Relaxed structures from a DFT study of RuCl(CO) adsorbed on Ru/Si-terminated CsCl-type RuSi(110)

They can include metastable forms and reference structures, such as a clean host or a free molecule. Learned potentials proposed many of the starting structures, and made any amorphous part.

A slab (CClORu33Si32), relaxed in rev-vdW-DF2 with the first 32 atoms held:
68
Lattice="10.1525 0 0 -3.3842 9.5719 0 0 0 22.5" pbc="T T F"
Ru 0.846 1.196 6
Si 3.384 1.196 6
Ru 5.922 1.196 6
Si 8.46 1.196 6
Si 0 3.59 6
Ru 2.538 3.59 6
Si 5.076 3.59 6
Ru 7.614 3.59 6
Ru -0.846 5.982 6
Si 1.692 5.982 6
Ru 4.23 5.982 6
Si 6.768 5.982 6
Si -1.692 8.375 6
Ru 0.846 8.375 6
Si 3.384 8.375 6
Ru 5.922 8.375 6
Si 0 0 8.072
Ru 2.538 0 8.072
Si 5.076 0 8.072
Ru 7.614 0 8.072
Ru -0.846 2.393 8.072
Si 1.692 2.393 8.072
Ru 4.23 2.393 8.072
Si 6.768 2.393 8.072
Si -1.692 4.786 8.072
Ru 0.846 4.786 8.072
Si 3.384 4.786 8.072
Ru 5.922 4.786 8.072
Ru -2.538 7.179 8.072
Si 0 7.179 8.072
Ru 2.538 7.179 8.072
Si 5.076 7.179 8.072
Ru 0.851 1.193 10.075
Ru 5.922 1.196 10.084
Ru 2.544 3.599 10.089
Ru 7.596 3.603 10.088
Ru -0.846 5.983 10.084
Ru 0.861 8.365 10.087
Ru 5.916 8.367 10.089
Si 3.375 1.194 10.173
Si 8.47 1.197 10.169
Si 0.003 3.58 10.169
Si 5.069 3.575 10.195
Si 1.685 5.98 10.209
Ru 4.22 5.99 10.158
Si 6.78 5.994 10.194
Si -1.693 8.385 10.173
Si 3.384 8.383 10.209
Ru 7.638 0.037 12.118
Ru -0.829 2.381 12.109
Ru 4.207 2.366 12.114
Ru 0.818 4.751 12.118
Ru -2.521 7.209 12.114
Ru -0.839 9.567 12.116
Si 5.082 0.017 12.224
Si 6.788 2.388 12.249
Ru 6.013 4.721 12.198
Si -1.682 4.769 12.249
Si -0.015 7.168 12.224
Ru 2.472 7.226 12.185
Si 0.037 0.035 12.313
Si 1.671 2.346 12.314
Si 3.335 4.707 12.282
Si 5.133 7.25 12.282
Ru 4.264 5.957 13.999
C 5.853 4.826 14.276
Cl 2.465 7.234 14.759
O 6.388 4.438 15.256

A slab (CClORu33Si32), relaxed in rev-vdW-DF2 with the first 32 atoms held:
68
Lattice="10.1525 0 0 -3.3842 9.5719 0 0 0 22.5" pbc="T T F"
Ru 0.846 1.196 6
Si 3.384 1.196 6
Ru 5.922 1.196 6
Si 8.46 1.196 6
Si 0 3.59 6
Ru 2.538 3.59 6
Si 5.076 3.59 6
Ru 7.614 3.59 6
Ru -0.846 5.982 6
Si 1.692 5.982 6
Ru 4.23 5.982 6
Si 6.768 5.982 6
Si -1.692 8.375 6
Ru 0.846 8.375 6
Si 3.384 8.375 6
Ru 5.922 8.375 6
Si 0 0 8.072
Ru 2.538 0 8.072
Si 5.076 0 8.072
Ru 7.614 0 8.072
Ru -0.846 2.393 8.072
Si 1.692 2.393 8.072
Ru 4.23 2.393 8.072
Si 6.768 2.393 8.072
Si -1.692 4.786 8.072
Ru 0.846 4.786 8.072
Si 3.384 4.786 8.072
Ru 5.922 4.786 8.072
Ru -2.538 7.179 8.072
Si 0 7.179 8.072
Ru 2.538 7.179 8.072
Si 5.076 7.179 8.072
Ru 0.848 1.193 10.084
Ru 5.916 1.2 10.08
Ru 2.548 3.583 10.07
Ru 7.626 3.596 10.089
Ru -0.873 6.002 10.147
Ru 4.235 5.982 10.084
Ru 0.843 8.363 10.089
Ru 5.926 8.373 10.076
Si 3.392 1.194 10.17
Si 8.45 1.199 10.171
Si 0.013 3.585 10.193
Si 5.081 3.583 10.17
Si 1.7 5.972 10.193
Si 6.77 5.991 10.226
Si -1.7 8.371 10.227
Si 3.378 8.384 10.172
Ru 2.572 0.028 12.12
Ru 7.591 0.017 12.114
Ru 4.226 2.396 12.122
Ru 9.298 2.359 12.117
Ru 5.908 4.744 12.12
Ru 0.891 4.753 12.125
Ru 2.568 7.197 12.118
Si -0.012 0.037 12.227
Si 1.69 2.397 12.239
Si 3.38 4.787 12.239
Si 5.036 7.179 12.227
Ru 7.465 7.284 12.228
Si 5.095 0.036 12.3
Si 6.74 2.364 12.3
Si 8.427 4.686 12.281
Si 0.083 7.246 12.278
Ru -0.86 5.997 13.967
Cl 7.482 7.269 14.735
C 0.475 5.05 14.871
O 1.283 4.472 15.479

A slab (CClORu33Si32), relaxed in rev-vdW-DF2 with the first 32 atoms held:
68
Lattice="10.1525 0 0 -3.3842 9.5719 0 0 0 22.5" pbc="T T F"
Ru 0.846 1.196 6
Si 3.384 1.196 6
Ru 5.922 1.196 6
Si 8.46 1.196 6
Si 0 3.59 6
Ru 2.538 3.59 6
Si 5.076 3.59 6
Ru 7.614 3.59 6
Ru -0.846 5.982 6
Si 1.692 5.982 6
Ru 4.23 5.982 6
Si 6.768 5.982 6
Si -1.692 8.375 6
Ru 0.846 8.375 6
Si 3.384 8.375 6
Ru 5.922 8.375 6
Si 0 0 8.072
Ru 2.538 0 8.072
Si 5.076 0 8.072
Ru 7.614 0 8.072
Ru -0.846 2.393 8.072
Si 1.692 2.393 8.072
Ru 4.23 2.393 8.072
Si 6.768 2.393 8.072
Si -1.692 4.786 8.072
Ru 0.846 4.786 8.072
Si 3.384 4.786 8.072
Ru 5.922 4.786 8.072
Ru -2.538 7.179 8.072
Si 0 7.179 8.072
Ru 2.538 7.179 8.072
Si 5.076 7.179 8.072
Ru 0.873 1.178 10.147
Ru 5.918 1.197 10.084
Ru 2.527 3.583 10.089
Ru 7.605 3.596 10.07
Ru -0.848 5.987 10.085
Ru 4.236 5.978 10.081
Ru 0.843 8.378 10.076
Ru 5.925 8.388 10.089
Si 3.382 1.188 10.226
Si 8.452 1.207 10.193
Si -0.012 3.594 10.193
Si 5.072 3.596 10.171
Si 1.702 5.98 10.171
Si 6.761 5.984 10.171
Si -1.685 8.38 10.226
Si 3.39 8.367 10.171
Ru 4.243 2.434 12.12
Ru 9.26 2.426 12.125
Ru 0.854 4.819 12.117
Ru 5.928 4.782 12.123
Ru 2.561 7.163 12.114
Ru 7.58 7.153 12.12
Ru 4.202 9.553 12.117
Si 5.117 0.002 12.227
Si 6.772 2.391 12.239
Si -1.689 4.784 12.239
Si 0.012 7.141 12.227
Ru -0.697 9.467 12.227
Si 1.725 2.491 12.28
Si 3.413 4.816 12.3
Si 5.058 7.142 12.3
Si 6.688 9.51 12.281
Ru 0.861 1.188 13.974
Cl -0.718 9.481 14.736
C -0.479 2.138 14.867
O 8.865 2.713 15.478

A slab (CClORu33Si32), relaxed in rev-vdW-DF2 with the first 32 atoms held:
68
Lattice="10.1525 0 0 -3.3842 9.5719 0 0 0 22.5" pbc="T T F"
Ru 0.846 1.196 6
Si 3.384 1.196 6
Ru 5.922 1.196 6
Si 8.46 1.196 6
Si 0 3.59 6
Ru 2.538 3.59 6
Si 5.076 3.59 6
Ru 7.614 3.59 6
Ru -0.846 5.982 6
Si 1.692 5.982 6
Ru 4.23 5.982 6
Si 6.768 5.982 6
Si -1.692 8.375 6
Ru 0.846 8.375 6
Si 3.384 8.375 6
Ru 5.922 8.375 6
Si 0 0 8.072
Ru 2.538 0 8.072
Si 5.076 0 8.072
Ru 7.614 0 8.072
Ru -0.846 2.393 8.072
Si 1.692 2.393 8.072
Ru 4.23 2.393 8.072
Si 6.768 2.393 8.072
Si -1.692 4.786 8.072
Ru 0.846 4.786 8.072
Si 3.384 4.786 8.072
Ru 5.922 4.786 8.072
Ru -2.538 7.179 8.072
Si 0 7.179 8.072
Ru 2.538 7.179 8.072
Si 5.076 7.179 8.072
Ru 0.83 1.207 10.086
Ru 5.929 1.206 10.088
Ru 2.539 3.59 10.084
Ru -0.853 5.973 10.088
Ru 4.242 5.974 10.084
Ru 0.85 8.372 10.078
Ru 5.922 8.375 10.084
Si 3.388 1.188 10.169
Si 8.456 1.183 10.195
Si 0.011 3.599 10.195
Si 5.07 3.59 10.209
Ru 7.604 3.596 10.157
Si 1.691 5.992 10.174
Si 6.766 5.989 10.208
Si -1.682 8.376 10.169
Si 3.375 8.374 10.173
Ru 4.207 2.36 12.118
Ru 0.861 4.816 12.115
Ru -2.514 7.213 12.117
Ru 2.543 7.176 12.117
Ru 4.207 9.547 12.115
Ru -0.831 9.562 12.111
Ru -0.756 2.329 12.19
Si 1.706 2.382 12.246
Si 3.365 4.775 12.227
Ru 5.845 4.842 12.182
Si 5.08 7.201 12.226
Si -3.369 9.563 12.246
Si 6.726 2.324 12.282
Si -1.64 4.85 12.281
Si 0.035 7.215 12.31
Si 1.67 9.527 12.31
Ru 7.66 3.558 14.009
C 9.233 2.437 14.305
Cl 5.873 4.828 14.777
O -0.329 2.01 15.235
